Relaxed structures from a DFT study of the ligand transfer O* + Hhfac → O-H* + hfac*, which hands hfac to a top Ti atom (originally bonded to 5 O) on bare anatase TiO2(101)

They can include metastable forms and reference structures, such as a clean host or a free molecule. Learned potentials proposed many of the starting structures, and made any amorphous part.

A slab (C5F6H2O130Ti64), relaxed in r2SCAN+rVV10 with the first 48 atoms held:
207
Lattice="12.7285 0 0 -3.7716 12.1569 0 0 0 32.5" pbc="T T F"
O 11.499 0.903 6
O 6.255 2.423 6
O 1.01 3.942 6
O 8.494 5.462 6
O 3.249 6.982 6
O -1.995 8.501 6
O 5.488 10.021 6
O 0.244 11.54 6
O 8.688 0.63 6.66
O 3.443 2.15 6.66
O 10.927 3.67 6.66
O 5.682 5.189 6.66
O 0.438 6.709 6.66
O 7.922 8.229 6.66
O 2.677 9.748 6.66
O -2.568 11.268 6.66
Ti 2.732 0.33 6.878
Ti 10.216 1.849 6.878
Ti 4.971 3.369 6.878
Ti -0.273 4.889 6.878
Ti 7.211 6.408 6.878
Ti 1.966 7.928 6.878
Ti 9.45 9.448 6.878
Ti 4.205 10.967 6.878
Ti 12.449 0.203 7.408
O 1.151 1.494 7.402
Ti 7.205 1.722 7.408
O 8.635 3.014 7.402
Ti 1.96 3.242 7.408
O 3.39 4.533 7.402
Ti 9.444 4.762 7.408
O -1.854 6.053 7.402
Ti 4.199 6.281 7.408
O 5.63 7.573 7.402
Ti -1.045 7.801 7.408
O 0.385 9.092 7.402
Ti 6.439 9.32 7.408
O 7.869 10.612 7.402
Ti 1.194 10.84 7.408
O 2.624 12.132 7.402
O 10.98 1.286 8.378
O 5.735 2.806 8.378
O 0.491 4.326 8.378
O 7.974 5.845 8.378
O 2.73 7.365 8.378
O -2.515 8.884 8.378
O 4.969 10.404 8.378
O -0.276 11.924 8.378
O 2.303 2.99 9.448
O 9.789 4.508 9.449
O 4.54 6.029 9.448
O 6.782 9.071 9.448
O -3.707 12.108 9.448
O 7.549 1.467 9.45
O -0.698 7.548 9.451
O 1.542 10.584 9.459
Ti 11.384 0.987 10.322
Ti 6.14 2.504 10.323
Ti 0.896 4.027 10.321
Ti 8.38 5.547 10.321
Ti 3.133 7.069 10.319
Ti -2.105 8.587 10.322
Ti 5.371 10.106 10.32
Ti 0.141 11.617 10.323
O 4.701 1.221 10.382
O -0.548 2.746 10.378
O 6.939 4.263 10.38
O 1.693 5.785 10.38
O 9.179 7.304 10.379
O 3.932 8.823 10.382
O -1.307 10.342 10.383
O 6.17 11.863 10.38
O 2.375 0.593 10.925
O 9.857 2.113 10.935
O 4.613 3.631 10.925
O -0.631 5.153 10.934
O 6.852 6.673 10.921
O 1.61 8.191 10.939
O 9.094 9.712 10.926
O 3.848 11.228 10.94
Ti 8.429 0.822 10.99
Ti 3.183 2.337 10.985
Ti 10.668 3.861 10.988
Ti 5.427 5.377 10.982
Ti 0.18 6.899 10.992
Ti 7.667 8.419 10.982
Ti 2.422 9.936 11.015
Ti -2.823 11.461 10.985
O 12.241 0.359 11.843
O 6.995 1.873 11.845
O 1.75 3.395 11.843
O 9.236 4.919 11.844
O 3.99 6.44 11.845
O -1.25 7.956 11.846
O 6.225 9.474 11.845
O 0.992 10.992 11.855
O 5.766 5.132 12.941
O 8.001 8.168 12.944
O 8.769 0.562 12.961
O 3.522 2.087 12.951
O 11.009 3.609 12.956
O 0.528 6.651 12.962
O 2.77 9.677 12.989
O -2.484 11.212 12.951
Ti 12.58 0.107 13.808
Ti 7.335 1.618 13.815
Ti 2.09 3.145 13.809
Ti 9.577 4.666 13.811
Ti 4.322 6.192 13.796
Ti -0.904 7.709 13.812
Ti 6.558 9.23 13.798
Ti 1.347 10.729 13.822
O 5.913 0.326 13.88
O 0.659 1.856 13.868
O 8.149 3.371 13.859
O 2.896 4.898 13.863
O 10.391 6.414 13.866
O 5.141 7.932 13.886
O -0.095 9.452 13.876
O 7.374 10.975 13.864
O 11.066 1.223 14.423
O 5.82 2.737 14.402
O 0.575 4.261 14.421
O 8.063 5.782 14.413
O -2.424 8.825 14.403
O -0.186 11.859 14.416
Ti 4.376 1.454 14.475
Ti -0.866 2.98 14.481
Ti 6.626 4.49 14.454
Ti 1.374 6.014 14.493
O 2.824 7.295 14.458
Ti 8.869 7.54 14.455
O 5.061 10.335 14.451
Ti -1.625 10.584 14.473
Ti 5.854 12.1 14.487
Ti 3.624 9.049 14.557
O 2.969 2.497 15.344
O 10.45 4.018 15.35
O 5.205 5.52 15.327
O 7.459 8.586 15.334
O -3.039 11.616 15.343
O 8.214 0.983 15.356
O -0.034 7.065 15.355
O 2.205 10.094 15.378
O 4.779 1.167 16.421
O -0.469 2.688 16.427
O 7.012 4.189 16.397
O 1.748 5.696 16.437
O 9.27 7.262 16.402
O -1.225 10.286 16.419
O 6.261 11.82 16.432
O 4.025 8.765 16.503
Ti 5.517 5.305 17.321
O 6.338 7.051 17.335
Ti 7.741 8.346 17.335
Ti 8.551 0.737 17.403
O 1.871 0.961 17.381
Ti 3.304 2.248 17.39
O 9.354 2.487 17.4
Ti 10.779 3.773 17.394
O 4.102 3.995 17.383
O -1.153 5.531 17.389
Ti 0.294 6.814 17.392
O 1.118 8.554 17.425
Ti 2.565 9.842 17.416
O 8.593 10.086 17.377
Ti -2.703 11.366 17.387
O 3.354 11.603 17.406
Ti 5.539 0.603 17.921
Ti 0.292 2.126 17.928
Ti 7.762 3.653 17.911
Ti 2.516 5.151 17.947
Ti 10.016 6.694 17.894
Ti -0.462 9.729 17.92
Ti 7.024 11.255 17.93
O 7.065 1.83 18.15
O 9.291 4.876 18.124
O 4.033 6.38 18.067
O -1.194 7.909 18.14
Ti 4.786 8.196 18.072
O 6.318 9.433 18.142
O 1.058 10.946 18.148
O 12.322 0.304 18.163
O 1.823 3.328 18.167
O 9.504 0.037 18.809
O 4.255 1.552 18.8
O 11.733 3.078 18.801
O 6.477 4.626 18.761
O 1.214 6.101 18.802
O 8.677 7.621 18.777
O -1.754 10.668 18.797
O 3.489 9.197 18.858
H 7.961 6.819 20.134
O 5.636 7.358 20.089
F 3.356 5.114 20.473
F 3.015 7.258 20.719
O 8.29 6.13 20.774
C 5.269 6.482 20.879
F 8.436 3.364 21.013
C 3.754 6.251 21.128
C 7.431 5.424 21.436
C 6.086 5.568 21.593
C 8.134 4.206 22.027
H 5.591 4.845 22.222
F 3.511 6.038 22.427
F 9.272 4.541 22.632
F 7.371 3.543 22.896

A slab (C5F6H2O130Ti64), relaxed in r2SCAN+rVV10 with the first 48 atoms held:
207
Lattice="12.7285 0 0 -3.7716 12.1569 0 0 0 32.5" pbc="T T F"
O 11.499 0.903 6
O 6.255 2.423 6
O 1.01 3.942 6
O 8.494 5.462 6
O 3.249 6.982 6
O -1.995 8.501 6
O 5.488 10.021 6
O 0.244 11.54 6
O 8.688 0.63 6.66
O 3.443 2.15 6.66
O 10.927 3.67 6.66
O 5.682 5.189 6.66
O 0.438 6.709 6.66
O 7.922 8.229 6.66
O 2.677 9.748 6.66
O -2.568 11.268 6.66
Ti 2.732 0.33 6.878
Ti 10.216 1.849 6.878
Ti 4.971 3.369 6.878
Ti -0.273 4.889 6.878
Ti 7.211 6.408 6.878
Ti 1.966 7.928 6.878
Ti 9.45 9.448 6.878
Ti 4.205 10.967 6.878
Ti 12.449 0.203 7.408
O 1.151 1.494 7.402
Ti 7.205 1.722 7.408
O 8.635 3.014 7.402
Ti 1.96 3.242 7.408
O 3.39 4.533 7.402
Ti 9.444 4.762 7.408
O -1.854 6.053 7.402
Ti 4.199 6.281 7.408
O 5.63 7.573 7.402
Ti -1.045 7.801 7.408
O 0.385 9.092 7.402
Ti 6.439 9.32 7.408
O 7.869 10.612 7.402
Ti 1.194 10.84 7.408
O 2.624 12.132 7.402
O 10.98 1.286 8.378
O 5.735 2.806 8.378
O 0.491 4.326 8.378
O 7.974 5.845 8.378
O 2.73 7.365 8.378
O -2.515 8.884 8.378
O 4.969 10.404 8.378
O -0.276 11.924 8.378
O 2.304 2.99 9.448
O 9.788 4.508 9.449
O 4.541 6.028 9.449
O -0.699 7.549 9.449
O 6.782 9.07 9.449
O -3.707 12.108 9.448
O 7.549 1.467 9.45
O 1.542 10.584 9.459
Ti 11.385 0.988 10.322
Ti 6.14 2.504 10.323
Ti 0.896 4.027 10.322
Ti 8.38 5.546 10.322
Ti 3.135 7.068 10.321
Ti -2.107 8.588 10.322
Ti 5.371 10.106 10.32
Ti 0.142 11.617 10.323
O 4.701 1.221 10.382
O -0.548 2.746 10.379
O 6.938 4.263 10.38
O 1.694 5.784 10.38
O 9.178 7.304 10.379
O 3.933 8.823 10.383
O -1.308 10.342 10.382
O 6.171 11.862 10.38
O 2.375 0.593 10.925
O 9.857 2.112 10.934
O 4.613 3.631 10.927
O -0.631 5.153 10.932
O 6.852 6.672 10.922
O 1.611 8.191 10.938
O 9.094 9.712 10.926
O 3.848 11.229 10.938
Ti 8.429 0.822 10.99
Ti 3.184 2.336 10.985
Ti 10.669 3.861 10.988
Ti 5.426 5.377 10.985
Ti 0.18 6.899 10.988
Ti 7.667 8.418 10.982
Ti 2.423 9.935 11.015
Ti -2.822 11.461 10.984
O 12.242 0.358 11.842
O 6.996 1.874 11.846
O 1.751 3.394 11.842
O 9.234 4.917 11.844
O 3.992 6.44 11.846
O -1.251 7.956 11.844
O 6.225 9.473 11.846
O 0.991 10.991 11.855
O 5.768 5.131 12.946
O 8.001 8.166 12.943
O 8.768 0.563 12.959
O 3.524 2.087 12.951
O 11.01 3.611 12.954
O 0.525 6.651 12.957
O 2.773 9.68 12.988
O -2.482 11.211 12.95
Ti 12.582 0.106 13.808
Ti 7.335 1.62 13.816
Ti 2.093 3.144 13.808
Ti 9.575 4.664 13.812
Ti 4.327 6.189 13.804
Ti -0.906 7.709 13.813
Ti 6.56 9.229 13.798
Ti 1.348 10.728 13.821
O 5.913 0.326 13.877
O 0.662 1.854 13.868
O 8.148 3.371 13.865
O 2.898 4.896 13.862
O 10.39 6.412 13.863
O 5.144 7.93 13.889
O -0.094 9.45 13.875
O 7.376 10.974 13.863
O 11.067 1.223 14.415
O 5.821 2.737 14.409
O 0.577 4.26 14.419
O 8.063 5.781 14.419
O 2.823 7.296 14.446
O -2.423 8.824 14.402
O -0.186 11.858 14.417
Ti 4.377 1.452 14.474
Ti -0.864 2.979 14.477
Ti 6.621 4.492 14.465
Ti 1.374 6.016 14.48
Ti 8.87 7.537 14.455
O 5.063 10.334 14.454
Ti -1.624 10.583 14.473
Ti 5.856 12.1 14.484
Ti 3.625 9.047 14.558
O 2.972 2.495 15.344
O 10.452 4.015 15.349
O 5.203 5.518 15.336
O 7.464 8.586 15.334
O -3.038 11.613 15.344
O 8.213 0.979 15.355
O -0.035 7.06 15.352
O 2.205 10.093 15.377
O 4.784 1.16 16.42
O -0.465 2.684 16.423
O 7.015 4.191 16.41
O 1.759 5.711 16.422
O 9.277 7.264 16.402
O -1.224 10.28 16.42
O 6.27 11.831 16.424
O 4.017 8.75 16.501
O 6.34 7.045 17.328
Ti 7.744 8.342 17.329
Ti 8.552 0.73 17.401
O 1.879 0.958 17.381
Ti 3.312 2.242 17.387
O 9.357 2.483 17.402
Ti 10.783 3.768 17.391
O 4.111 3.99 17.377
Ti 5.528 5.303 17.354
O -1.146 5.525 17.388
Ti 0.299 6.806 17.395
O 1.115 8.546 17.419
Ti 2.563 9.831 17.412
O 8.605 10.079 17.386
Ti -2.696 11.363 17.388
O 3.359 11.592 17.409
Ti 5.543 0.595 17.921
Ti 0.299 2.124 17.922
Ti 7.768 3.647 17.917
Ti 2.529 5.149 17.918
Ti 10.018 6.69 17.897
Ti -0.46 9.723 17.921
Ti 7.031 11.257 17.919
O 7.07 1.823 18.149
O 9.298 4.87 18.126
O 4.049 6.361 18.128
O -1.19 7.9 18.148
Ti 4.792 8.195 18.078
O 6.314 9.441 18.098
O 1.06 10.939 18.145
O 12.33 0.303 18.157
O 1.831 3.329 18.156
O 9.51 0.029 18.804
O 4.261 1.547 18.799
O 11.741 3.074 18.797
O 6.484 4.614 18.783
O 1.235 6.086 18.797
O 8.67 7.6 18.779
O -1.747 10.666 18.799
O 3.473 9.173 18.856
O 5.675 7.575 20.037
H 7.867 6.757 20.072
O 8.109 6.04 20.721
F 2.927 7.103 20.868
C 5.284 7.072 21.101
F 8.052 3.438 21.463
C 7.223 5.624 21.564
C 3.916 7.542 21.653
F 3.879 8.873 21.695
C 5.966 6.082 21.844
C 7.791 4.43 22.33
H 5.455 5.631 22.679
F 8.933 4.76 22.939
F 3.69 7.082 22.894
F 6.943 3.966 23.249

A slab (C5F6H2O130Ti64), relaxed in r2SCAN+rVV10 with the first 48 atoms held:
207
Lattice="12.7285 0 0 -3.7716 12.1569 0 0 0 32.5" pbc="T T F"
O 11.499 0.903 6
O 6.255 2.423 6
O 1.01 3.942 6
O 8.494 5.462 6
O 3.249 6.982 6
O -1.995 8.501 6
O 5.488 10.021 6
O 0.244 11.54 6
O 8.688 0.63 6.66
O 3.443 2.15 6.66
O 10.927 3.67 6.66
O 5.682 5.189 6.66
O 0.438 6.709 6.66
O 7.922 8.229 6.66
O 2.677 9.748 6.66
O -2.568 11.268 6.66
Ti 2.732 0.33 6.878
Ti 10.216 1.849 6.878
Ti 4.971 3.369 6.878
Ti -0.273 4.889 6.878
Ti 7.211 6.408 6.878
Ti 1.966 7.928 6.878
Ti 9.45 9.448 6.878
Ti 4.205 10.967 6.878
Ti 12.449 0.203 7.408
O 1.151 1.494 7.402
Ti 7.205 1.722 7.408
O 8.635 3.014 7.402
Ti 1.96 3.242 7.408
O 3.39 4.533 7.402
Ti 9.444 4.762 7.408
O -1.854 6.053 7.402
Ti 4.199 6.281 7.408
O 5.63 7.573 7.402
Ti -1.045 7.801 7.408
O 0.385 9.092 7.402
Ti 6.439 9.32 7.408
O 7.869 10.612 7.402
Ti 1.194 10.84 7.408
O 2.624 12.132 7.402
O 10.98 1.286 8.378
O 5.735 2.806 8.378
O 0.491 4.326 8.378
O 7.974 5.845 8.378
O 2.73 7.365 8.378
O -2.515 8.884 8.378
O 4.969 10.404 8.378
O -0.276 11.924 8.378
O 7.549 1.469 9.449
O 2.302 2.99 9.449
O 9.79 4.509 9.449
O 4.542 6.031 9.449
O 6.782 9.069 9.448
O 1.538 10.585 9.45
O -3.707 12.107 9.448
O -0.698 7.546 9.457
Ti 11.386 0.988 10.322
Ti 6.142 2.507 10.322
Ti 0.895 4.029 10.322
Ti 8.383 5.548 10.322
Ti 3.134 7.066 10.321
Ti -2.099 8.579 10.323
Ti 5.375 10.105 10.322
Ti 0.13 11.622 10.323
O 4.699 1.224 10.379
O -0.546 2.745 10.38
O 6.94 4.264 10.379
O 1.694 5.784 10.382
O 9.181 7.303 10.381
O 3.932 8.823 10.38
O -1.31 10.339 10.381
O 6.171 11.863 10.379
O 2.374 0.591 10.927
O 9.858 2.113 10.933
O 4.613 3.633 10.923
O -0.629 5.152 10.936
O 6.854 6.673 10.926
O 1.609 8.19 10.937
O 9.093 9.711 10.926
O 3.847 11.23 10.932
Ti 8.43 0.82 10.988
Ti 3.187 2.337 10.982
Ti 10.668 3.86 10.988
Ti 5.428 5.379 10.983
Ti 0.183 6.897 11.009
Ti 7.667 8.421 10.985
Ti 2.419 9.939 10.989
Ti -2.827 11.455 10.985
O 12.242 0.355 11.843
O 6.996 1.877 11.844
O 1.752 3.401 11.846
O 9.238 4.917 11.844
O 3.988 6.434 11.846
O 6.232 9.475 11.843
O 0.986 10.992 11.845
O -1.248 7.953 11.853
O 3.527 2.09 12.945
O 5.765 5.127 12.945
O 8.77 0.568 12.954
O 11.016 3.613 12.957
O 0.531 6.639 12.981
O 8.008 8.169 12.951
O 2.76 9.682 12.959
O -2.485 11.204 12.953
Ti 12.583 0.104 13.81
Ti 7.34 1.623 13.812
Ti 2.089 3.151 13.803
Ti 9.583 4.668 13.814
Ti 4.325 6.189 13.801
Ti -0.897 7.693 13.819
Ti 6.574 9.222 13.809
Ti 1.327 10.736 13.816
O 5.912 0.329 13.865
O 0.661 1.856 13.865
O 8.152 3.372 13.864
O 2.903 4.892 13.883
O 10.394 6.412 13.874
O 5.14 7.933 13.866
O -0.099 9.446 13.875
O 7.384 10.969 13.87
O 11.066 1.22 14.409
O 5.825 2.739 14.412
O 8.066 5.782 14.41
O 2.824 7.297 14.444
O -2.424 8.818 14.421
O 5.059 10.339 14.417
O -0.187 11.855 14.41
Ti 4.386 1.452 14.461
Ti -0.864 2.976 14.48
O 0.585 4.256 14.452
Ti 6.629 4.496 14.458
Ti 1.384 6.012 14.539
Ti 8.865 7.541 14.475
Ti 3.618 9.059 14.483
Ti -1.632 10.572 14.476
Ti 5.856 12.095 14.478
O 2.974 2.485 15.335
O 5.221 5.539 15.336
O 7.454 8.574 15.345
O -3.035 11.616 15.347
O 8.219 0.977 15.35
O 10.456 4.021 15.352
O -0.032 7.057 15.37
O 2.205 10.095 15.355
O 4.781 1.155 16.408
O -0.495 2.648 16.421
O 7.028 4.205 16.406
O 9.266 7.235 16.421
O 4.032 8.785 16.425
O -1.221 10.28 16.424
O 6.26 11.799 16.422
O 1.787 5.728 16.485
Ti 3.3 2.264 17.345
Ti 5.535 5.292 17.342
Ti 8.557 0.728 17.394
O 1.886 0.944 17.396
O 9.359 2.478 17.397
Ti 10.793 3.764 17.396
O 4.107 4.011 17.361
O -1.122 5.509 17.405
Ti 0.318 6.801 17.408
O 6.364 7.038 17.38
Ti 7.799 8.321 17.391
O 1.123 8.557 17.412
Ti 2.549 9.851 17.402
O 8.603 10.07 17.383
Ti -2.691 11.358 17.395
O 3.353 11.601 17.398
Ti 5.536 0.613 17.917
Ti 0.291 2.103 17.913
Ti 7.776 3.647 17.911
Ti 10.031 6.677 17.921
Ti 4.798 8.216 17.919
Ti -0.46 9.715 17.924
Ti 7.025 11.236 17.921
O 1.797 3.334 18.046
Ti 2.528 5.141 18.041
O 7.073 1.824 18.144
O 4.079 6.4 18.135
O -1.177 7.899 18.144
O 12.324 0.284 18.157
O 9.309 4.856 18.151
O 6.324 9.417 18.158
O 1.065 10.946 18.152
O 9.509 0.027 18.799
O 4.269 1.598 18.78
O 11.751 3.063 18.8
O 6.47 4.578 18.779
O 1.226 6.125 18.847
O 8.744 7.623 18.8
O 3.504 9.147 18.806
O -1.745 10.658 18.805
O 3.304 4.628 20.09
H 4.438 6.117 20.099
F 2.104 2.305 20.692
O 5.178 6.459 20.658
C 3.803 3.962 21.006
F 7.861 6.013 21.362
C 3.067 2.702 21.516
C 5.575 5.534 21.486
F 3.914 1.69 21.722
C 4.977 4.328 21.712
C 6.84 5.953 22.221
H 5.385 3.668 22.46
F 2.5 3.009 22.699
F 6.683 7.159 22.773
F 7.153 5.083 23.187
